Relaxed structures: P21/c MoO2(010) on I41/amd YSi2(001)

3 cells of MoO2(010) on 5 of YSi2(001), with [101] along [1-10]; the film is strained by +0.7% and −4.0% in the plane and +2.4% along its normal. The learned potential PET-MAD placed the film on the substrate, for up to three pairs of terminations. DFT then relaxed up to 6 Å on each side of the interface, with the rest of the substrate held and the rest of the film rigid, and the same atoms of each slab alone.

The interface (30 Mo, 60 O, 40 Si and 20 Y atoms), relaxed in r2SCAN+rVV10:
150
Lattice="3.9527 3.9527 0 -11.8582 7.9054 0 0 0 40.32" pbc="T T F"
Si -1.973 3.947 7.114
Si 1.979 3.947 7.114
Si -9.879 7.899 7.114
Si -5.926 7.899 7.114
Si -1.973 7.899 7.114
Y 0.004 1.973 8.21
Y -7.901 5.926 8.21
Y -3.948 5.926 8.21
Y 0.005 5.926 8.21
Y -7.901 9.879 8.21
Si -1.973 3.949 9.402
Si 1.98 3.949 9.402
Si -9.879 7.902 9.402
Si -5.926 7.902 9.402
Si -1.973 7.902 9.402
Si -1.973 1.973 10.651
Si -5.926 5.926 10.651
Si -1.973 5.926 10.651
Si -9.878 9.879 10.651
Si -5.926 9.879 10.651
Y -3.953 3.952 11.842
Y 0 3.951 11.842
Y 3.953 3.951 11.842
Y -7.906 7.904 11.842
Y -3.953 7.904 11.842
Si -1.976 1.976 12.96
Si 1.976 1.976 12.96
Si -5.929 5.929 12.96
Si -1.976 5.929 12.96
Si -5.929 9.882 12.96
Si 0 1.976 14.211
Si -7.905 5.929 14.211
Si -3.953 5.929 14.211
Si 0 5.929 14.211
Si -7.905 9.882 14.211
Y -1.966 3.97 15.355
Y 1.961 3.963 15.361
Y -9.888 7.894 15.357
Y -5.954 7.89 15.354
Y -1.988 7.892 15.364
Si -7.957 5.939 16.55
Si -3.999 5.86 16.541
Si -0.044 2.106 16.568
Si 0.096 5.965 16.597
Si -7.89 9.809 16.56
Si 3.864 3.986 17.563
Si -4.015 7.898 17.683
Si -7.911 7.846 17.863
Si -3.903 4.004 18.009
Si 0.059 3.973 17.978
Y -1.895 5.984 18.667
Y -9.826 9.719 18.838
Y -6.007 5.906 18.867
Y -5.936 9.797 18.971
Y -2.046 1.994 19.248
Si -7.87 11.728 19.772
Si -3.945 7.749 19.975
Si 0.282 3.632 20.389
Si -3.851 5.131 20.687
O -7.172 6.894 20.848
O -2.15 5.497 20.896
O -5.065 8.771 20.881
O 1.396 2.443 20.991
O -3.605 3.442 20.981
Si -8.318 8.115 20.98
O -0.807 0.632 21.053
Mo -10.703 8.361 21.84
Mo -8.448 10.502 21.795
Mo -5.313 6.796 21.878
Mo -1.753 3.765 21.98
Mo -7.088 5.07 21.967
Mo -0.202 5.618 22.001
O -8.716 8.515 22.65
O -2.314 1.95 22.879
O -3.563 7.25 22.948
O -6.719 10.568 22.881
O -5.461 5.178 23.046
O -0.138 3.952 23.078
O -8.065 5.896 23.344
O 2.522 3.194 23.423
O -2.812 4.535 23.442
O 0.397 1.35 23.503
O -6.223 7.927 23.466
O -0.97 6.597 23.55
Mo -1.457 0.994 24.38
Mo -2.796 6.261 24.42
Mo -8.009 7.559 24.421
Mo -5.812 9.722 24.373
Mo 0.864 3.083 24.499
Mo -4.45 4.387 24.519
O -7.581 9.361 25.341
O -0.978 2.762 25.382
O -2.302 8.018 25.398
O 0.845 4.804 25.497
O -4.452 6.092 25.506
O -9.713 7.454 25.454
O 3.46 4.139 25.89
O -1.821 5.459 25.907
O -7.088 6.759 25.871
O 1.65 2.112 26.023
O -3.621 3.42 26.016
O -4.945 8.694 25.971
Mo -1.789 3.741 26.882
Mo -7.059 5.058 26.882
Mo -8.377 10.329 26.882
Mo -0.154 5.609 26.961
Mo -5.424 6.927 26.961
Mo -10.695 8.244 26.961
O -2.289 1.987 27.883
O -3.607 7.258 27.883
O -8.877 8.575 27.883
O -0.15 3.903 27.977
O -5.42 5.22 27.977
O -6.738 10.491 27.977
O 2.503 3.242 28.376
O -2.767 4.559 28.376
O -8.038 5.877 28.376
O 0.351 1.316 28.499
O -0.966 6.586 28.499
O -6.236 7.903 28.499
Mo -1.462 0.988 29.364
Mo 0.821 3.104 29.421
Mo -4.449 4.422 29.421
Mo -2.78 6.258 29.364
Mo -8.05 7.576 29.364
Mo -5.767 9.692 29.421
O -0.969 2.775 30.403
O -2.287 8.046 30.403
O -7.557 9.363 30.403
O 0.812 4.786 30.476
O -4.459 6.104 30.476
O -9.729 7.421 30.476
O 3.429 4.15 30.931
O -1.841 5.468 30.931
O -7.112 6.786 30.931
O 1.572 2.164 31.07
O -3.698 3.482 31.07
O -5.016 8.752 31.07
Mo -1.849 3.667 31.799
Mo -7.119 4.985 31.799
Mo -8.437 10.255 31.799
Mo -0.097 5.569 31.911
Mo -5.367 6.886 31.911
Mo -10.638 8.204 31.911
O -2.474 2.18 32.853
O -3.791 7.45 32.853
O -9.061 8.768 32.853
O -0.97 4.548 33.246
O -6.241 5.865 33.246
O -7.558 11.135 33.246

The strained slab of P21/c MoO2(010) alone (30 Mo and 60 O atoms), relaxed in r2SCAN+rVV10:
90
Lattice="3.9527 3.9527 0 -11.8582 7.9054 0 0 0 25.92" pbc="T T F"
O -0.853 4.687 6.646
O -6.123 6.005 6.646
O -7.441 11.275 6.646
O 1.735 2.006 7.142
O -3.536 3.324 7.142
O -4.853 8.594 7.142
Mo -1.853 3.744 7.915
Mo -7.123 5.062 7.915
Mo -8.441 10.332 7.915
Mo -0.114 5.698 8.083
Mo -5.384 7.015 8.083
Mo -10.655 8.333 8.083
O -2.232 1.882 8.793
O -3.55 7.152 8.793
O -8.82 8.469 8.793
O -0.097 3.89 8.948
O -5.367 5.208 8.948
O -6.685 10.478 8.948
O 0.335 1.292 9.51
O 2.551 3.184 9.464
O -2.719 4.502 9.464
O -7.989 5.82 9.464
O -0.983 6.563 9.51
O -6.253 7.88 9.51
Mo 0.83 3.092 10.495
Mo -4.44 4.409 10.495
Mo 2.494 4.903 10.461
Mo -2.777 6.221 10.461
Mo -8.047 7.538 10.461
Mo -5.757 9.679 10.495
O -0.993 2.756 11.371
O -2.31 8.027 11.371
O -7.581 9.344 11.371
O 0.805 4.785 11.5
O -4.465 6.103 11.5
O -9.736 7.42 11.5
O 3.44 4.127 11.936
O -1.831 5.444 11.936
O -7.101 6.762 11.936
O 1.638 2.093 12.017
O -3.632 3.41 12.017
O -4.949 8.681 12.017
Mo -1.798 3.73 12.919
Mo -7.068 5.048 12.919
Mo -8.386 10.318 12.919
Mo -0.163 5.598 12.997
Mo -5.433 6.916 12.997
Mo -10.704 8.234 12.997
O -2.298 1.977 13.92
O -3.616 7.247 13.92
O -8.886 8.565 13.92
O -0.159 3.892 14.014
O -5.429 5.21 14.014
O -6.747 10.48 14.014
O 2.494 3.231 14.412
O -2.776 4.549 14.412
O -8.046 5.866 14.412
O 0.342 1.305 14.535
O -0.975 6.575 14.535
O -6.245 7.893 14.535
Mo 2.482 4.93 15.4
Mo -2.789 6.248 15.4
Mo -8.059 7.565 15.4
Mo 0.812 3.094 15.458
Mo -4.458 4.411 15.458
Mo -5.776 9.681 15.458
O -0.978 2.765 16.439
O -2.296 8.035 16.439
O -7.566 9.352 16.439
O 0.803 4.776 16.512
O -4.468 6.093 16.512
O -9.738 7.411 16.512
O 3.42 4.14 16.968
O -1.85 5.457 16.968
O -7.121 6.775 16.968
O 1.563 2.154 17.106
O -3.707 3.471 17.106
O -5.025 8.741 17.106
Mo -1.858 3.657 17.836
Mo -7.128 4.974 17.836
Mo -8.446 10.245 17.836
Mo -0.106 5.558 17.948
Mo -5.376 6.875 17.948
Mo -10.646 8.193 17.948
O -2.483 2.169 18.89
O -3.8 7.439 18.89
O -9.07 8.757 18.89
O -0.979 4.537 19.282
O -6.25 5.854 19.282
O -7.567 11.125 19.282
